Relaxed point defects in SrIn2P2 (P63/mmc)

Each is one defect in a periodic cell, named by the atoms that it adds and removes. Nearby atoms may have rearranged, and its site needn't be the most stable one. Unless it was free, the lattice is the bulk crystal's, which may come from another functional.

One interstitial H atom (HIn28P28Sr14, charge +1), loosely relaxed in r2SCAN:
71
Lattice="8.2471 7.1422 0 -2.0618 10.7134 0 0 0 17.935" pbc="T T T"
Sr 2.064 3.571 0.004
Sr 0 7.143 0.008
Sr 4.12 7.142 0.008
Sr 2.062 10.71 0.007
Sr 6.182 10.714 0.002
Sr 4.122 14.284 0.008
Sr 6.185 17.851 0.003
P -0.003 4.757 1.946
P 6.187 8.332 1.946
P -0.004 11.904 1.946
P 4.122 4.761 1.959
P 2.06 8.331 1.961
P 4.122 11.901 1.956
P 6.185 15.473 1.959
In -0.008 2.38 3.079
In 2.047 5.947 3.08
In 6.179 5.956 3.078
In -0.008 9.529 3.08
In 4.121 9.52 3.08
In 2.05 13.09 3.078
In 6.181 13.089 3.078
In -0.008 2.379 5.869
In 2.044 5.946 5.866
In 6.187 5.961 5.864
In -0.005 9.529 5.867
In 4.123 9.514 5.868
In 2.041 13.09 5.865
In 6.183 13.077 5.865
P -0.001 4.743 7.031
P 4.128 4.765 6.99
P 2.059 8.329 6.995
P 6.199 8.338 7.03
P -0.016 11.909 7.03
P 4.115 11.901 6.996
P 6.187 15.463 6.991
Sr 2.132 3.607 8.926
Sr 0.007 7.136 8.932
Sr 4.121 7.152 8.931
Sr 2.05 10.705 8.932
Sr 6.121 10.751 8.932
Sr 4.122 14.284 8.926
Sr 6.181 17.773 8.926
H 0.004 2.379 9.722
P 6.169 5.937 10.898
P 2.074 5.957 10.897
P -0.005 9.508 10.9
P 4.109 9.531 10.899
P 2.081 13.089 10.897
P 6.176 13.114 10.898
P -0.002 2.381 11.186
In 2.067 8.331 12.05
In 4.12 4.743 12.059
In 0.004 4.928 12.082
In 6.049 8.248 12.082
In 0.146 11.821 12.082
In 4.148 11.906 12.061
In 6.177 15.49 12.061
In 4.127 4.759 14.85
In 2.068 8.33 14.845
In 4.132 11.904 14.85
In 0.006 4.77 14.869
In 6.184 8.327 14.868
In 0.013 11.9 14.868
In 6.19 15.478 14.85
P -0.001 2.381 15.949
P 6.182 5.949 15.975
P 2.063 5.954 15.976
P 0.001 9.521 15.972
P 4.12 9.524 15.972
P 2.065 13.093 15.975
P 6.184 13.098 15.974

One interstitial H atom (HIn64P64Sr32, charge -1), relaxed in r2SCAN:
161
Lattice="16.4943 0 0 8.2471 14.2845 0 0 0 17.935" pbc="T T T"
Sr 0.002 0.004 0.001
Sr 8.243 0.004 0.002
Sr 4.123 0.17 0.008
Sr 2.207 3.489 0.003
Sr 6.032 3.486 0.011
Sr 4.123 7.141 0
H 4.124 2.369 0.626
P 10.32 1.187 1.946
P 14.414 1.188 1.946
P 8.224 4.749 1.941
P 16.51 4.748 1.942
P 12.368 4.761 1.939
P 6.188 8.344 1.945
P 10.307 8.33 1.94
P 14.428 8.329 1.94
P 18.546 8.344 1.945
P 8.236 11.89 1.946
P 12.366 11.925 1.941
P 16.499 11.89 1.946
P 20.614 11.902 1.946
P 1.973 1.141 2.02
P 6.27 1.142 2.023
P 4.122 4.862 2.022
In 4.122 2.384 2.942
In 8.28 2.378 3.103
In 12.368 2.383 3.075
In 16.458 2.377 3.101
In 10.292 5.942 3.065
In 14.445 5.942 3.066
In 6.197 5.983 3.103
In 18.539 5.98 3.102
In 8.247 9.521 3.075
In 12.368 9.54 3.066
In 16.489 9.521 3.075
In 20.615 9.522 3.079
In 10.286 13.068 3.102
In 14.448 13.068 3.102
In 18.553 13.094 3.08
In 22.677 13.094 3.079
In 4.119 2.381 5.778
In 8.254 2.383 5.885
In 12.367 2.379 5.868
In 16.481 2.383 5.884
In 6.188 5.96 5.884
In 10.306 5.952 5.858
In 14.43 5.952 5.859
In 18.547 5.96 5.884
In 8.242 9.524 5.867
In 12.367 9.524 5.859
In 16.493 9.524 5.867
In 20.615 9.523 5.873
In 10.301 13.086 5.884
In 14.433 13.086 5.884
In 18.552 13.095 5.874
In 22.677 13.095 5.874
P 2.059 1.191 6.996
P 6.178 1.192 6.996
P 10.315 1.186 7.017
P 14.417 1.186 7.017
P 4.119 4.757 6.996
P 8.253 4.767 7.015
P 12.367 4.763 6.998
P 16.481 4.766 7.015
P 6.183 8.343 7.016
P 10.307 8.331 6.998
P 14.427 8.331 6.998
P 18.55 8.343 7.016
P 8.234 11.895 7.016
P 12.367 11.892 7.014
P 16.498 11.895 7.016
P 20.614 11.903 7.009
Sr 4.123 0.002 8.938
Sr 8.248 0 8.948
Sr 16.492 0.001 8.948
Sr 2.062 3.572 8.938
Sr 6.184 3.572 8.938
Sr 20.617 7.146 8.947
Sr 12.37 0 8.969
Sr 10.313 3.577 8.953
Sr 14.428 3.577 8.953
Sr 8.253 7.145 8.953
Sr 12.371 7.143 8.954
Sr 16.488 7.146 8.952
Sr 10.31 10.709 8.953
Sr 14.431 10.708 8.953
Sr 18.557 10.715 8.969
Sr 22.678 10.715 8.969
P 4.127 2.384 10.903
P 8.263 2.39 10.882
P 12.374 2.388 10.914
P 16.485 2.39 10.883
P 6.2 5.964 10.883
P 10.316 5.957 10.914
P 14.433 5.957 10.913
P 18.548 5.964 10.882
P 8.253 9.525 10.915
P 12.374 9.522 10.914
P 16.495 9.525 10.915
P 20.621 9.524 10.918
P 10.311 13.083 10.883
P 14.437 13.083 10.882
P 18.557 13.099 10.918
P 22.685 13.099 10.918
In 2.044 1.181 12.005
In 6.208 1.18 12.006
In 10.308 1.199 12.048
In 14.438 1.198 12.048
In 4.126 4.787 12.005
In 8.245 4.761 12.04
In 16.501 4.762 12.04
In 6.191 8.329 12.048
In 18.556 8.329 12.048
In 8.256 11.906 12.049
In 12.373 11.91 12.04
In 16.49 11.907 12.048
In 12.374 4.765 12.051
In 10.313 8.334 12.052
In 14.434 8.334 12.052
In 20.62 11.906 12.052
In 2.037 1.178 14.778
In 6.215 1.177 14.778
In 10.299 1.2 14.843
In 14.444 1.198 14.842
In 4.126 4.797 14.777
In 8.236 4.757 14.84
In 12.373 4.761 14.843
In 16.508 4.757 14.839
In 6.186 8.323 14.842
In 10.308 8.338 14.844
In 14.438 8.338 14.843
In 18.559 8.325 14.842
In 8.259 11.914 14.843
In 12.372 11.921 14.839
In 16.486 11.915 14.843
In 20.619 11.908 14.84
P 4.127 2.386 15.719
P 8.235 2.384 15.973
P 12.373 2.384 15.972
P 16.51 2.383 15.971
P 6.179 5.945 15.972
P 18.567 5.946 15.969
P 10.308 5.955 15.968
P 14.439 5.955 15.969
P 8.247 9.529 15.972
P 12.374 9.532 15.969
P 16.499 9.529 15.971
P 20.621 9.529 15.969
P 10.317 13.112 15.972
P 14.429 13.112 15.972
P 18.558 13.1 15.969
P 22.682 13.099 15.969
Sr 12.37 0.002 17.922
Sr 10.29 3.571 17.927
Sr 14.451 3.571 17.926
Sr 8.236 7.128 17.926
Sr 12.37 7.143 17.924
Sr 16.505 7.128 17.926
Sr 6.185 10.715 17.923
Sr 10.315 10.73 17.926
Sr 14.425 10.731 17.927
Sr 18.555 10.714 17.923
